Relaxed structures: Fm-3m PbSe(100) on Pnna GeAsSe(001)

5 cells of PbSe(100) on 2 of GeAsSe(001), with [031] along [100]; the film is strained by +4.9% and +4.8% in the plane and −1.4% along its normal. The learned potential PET-MAD placed the film on the substrate, for up to three pairs of terminations. DFT then relaxed up to 6 Å on each side of the interface, with the rest of the substrate held and the rest of the film rigid, and the same atoms of each slab alone.

The strained slab of Fm-3m PbSe(100) alone (40 Pb and 40 Se atoms), relaxed in r2SCAN+rVV10:
80
Lattice="10.1823 0 0 0 10.1889 0 0 0 34.56" pbc="T T F"
Se 7.258 0.099 6.655
Pb 9.976 1.291 6.71
Se 3.185 2.137 6.656
Pb 5.904 3.328 6.709
Se 9.294 4.175 6.655
Pb 1.83 5.366 6.71
Se 5.221 6.212 6.656
Pb 7.939 7.404 6.71
Se 1.148 8.251 6.656
Pb 3.867 9.442 6.709
Pb 7.012 0.226 9.537
Pb 2.939 2.264 9.537
Pb 9.048 4.301 9.536
Pb 4.975 6.339 9.537
Pb 0.902 8.377 9.537
Se 0.072 1.144 9.552
Se 6.181 3.182 9.552
Se 2.108 5.221 9.552
Se 8.217 7.258 9.552
Se 4.144 9.296 9.552
Se 7.053 0.203 12.735
Pb 10.108 1.222 12.735
Se 2.98 2.24 12.735
Pb 6.035 3.259 12.735
Se 9.09 4.278 12.735
Pb 1.962 5.297 12.735
Se 5.017 6.316 12.735
Pb 8.072 7.335 12.735
Se 0.944 8.354 12.735
Pb 3.999 9.373 12.735
Pb 7.053 0.203 15.765
Se 10.108 1.222 15.765
Pb 2.98 2.24 15.765
Se 6.035 3.259 15.765
Pb 9.09 4.278 15.765
Se 1.962 5.297 15.765
Pb 5.017 6.316 15.765
Se 8.072 7.335 15.765
Pb 0.944 8.354 15.765
Se 3.999 9.373 15.765
Se 7.053 0.203 18.795
Pb 10.108 1.222 18.795
Se 2.98 2.24 18.795
Pb 6.035 3.259 18.795
Se 9.09 4.278 18.795
Pb 1.962 5.297 18.795
Se 5.017 6.316 18.795
Pb 8.072 7.335 18.795
Se 0.944 8.354 18.795
Pb 3.999 9.373 18.795
Pb 7.053 0.203 21.825
Se 10.108 1.222 21.825
Pb 2.98 2.24 21.825
Se 6.035 3.259 21.825
Pb 9.09 4.278 21.825
Se 1.962 5.297 21.825
Pb 5.017 6.316 21.825
Se 8.072 7.335 21.825
Pb 0.944 8.354 21.825
Se 3.999 9.373 21.825
Se 7.156 0.329 25.069
Pb 10.112 1.215 25.07
Se 3.083 2.367 25.069
Pb 6.039 3.253 25.07
Se 9.192 4.405 25.069
Pb 1.966 5.29 25.07
Se 5.119 6.442 25.069
Pb 8.075 7.328 25.07
Se 1.046 8.48 25.069
Pb 4.002 9.366 25.07
Pb 6.973 0.109 27.895
Se 0.072 1.418 27.925
Pb 2.9 2.147 27.895
Se 6.181 3.456 27.925
Pb 9.01 4.185 27.895
Se 2.108 5.494 27.925
Pb 4.937 6.223 27.895
Se 8.218 7.532 27.925
Pb 0.864 8.26 27.895
Se 4.145 9.569 27.925
